Relaxed crystal structures

RbCd2Sb2 (P-3m1), relaxed in r2SCAN+rVV10:
{"group": "P-3m1", "cell": {"a": 4.6, "c": 9.129}, "sites": [["Rb", "1a", 0, 0, 0], ["Cd", "2d", "1/3", "2/3", 0.6013], ["Sb", "2d", "1/3", "2/3", 0.2793]]}

KBe2Sb2 (I4/mmm), relaxed in r2SCAN+rVV10:
{"group": "I4/mmm", "cell": {"a": 3.821, "c": 16.046}, "sites": [["K", "2a", 0, 0, 0], ["Be", "4d", 0, 0.5, 0.25], ["Sb", "4e", 0, 0, 0.3504]]}

RbBe2Sb2 (I4/mmm), relaxed in r2SCAN+rVV10:
{"group": "I4/mmm", "cell": {"a": 3.85, "c": 16.53}, "sites": [["Rb", "2a", 0, 0, 0], ["Be", "4d", 0, 0.5, 0.25], ["Sb", "4e", 0, 0, 0.3469]]}
